Relaxed structures from a DFT study of gaseous CrCl4; name: chromium tetrachloride

They can include metastable forms and fragments. An ion may have rearranged or come apart. Learned potentials proposed many of the starting structures.

The neutral form of CrCl4 (4 Cl and 1 Cr atoms, triplet), relaxed in ωB97X-D3(BJ):
5
pbc="F F F"
Cr -0.001 0.001 -0.001
Cl -1.404 -0.879 -1.276
Cl 1.856 0.085 -0.958
Cl -0.62 1.936 0.493
Cl 0.168 -1.143 1.742

The cation of CrCl4 (4 Cl and 1 Cr atoms, charge +1, doublet), relaxed in ωB97X-D3(BJ):
5
pbc="F F F"
Cr 0 0 0
Cl -1.364 -0.836 -1.236
Cl 1.78 0.027 -0.959
Cl -0.566 1.88 0.485
Cl 0.15 -1.071 1.709

The anion of CrCl4 (4 Cl and 1 Cr atoms, charge -1, quartet), relaxed in ωB97X-D3(BJ):
5
pbc="F F F"
Cr 0.029 -0.049 -0.137
Cl -1.724 -0.946 -1.203
Cl 2.159 0.23 -0.772
Cl -0.636 1.972 0.392
Cl 0.172 -1.207 1.72
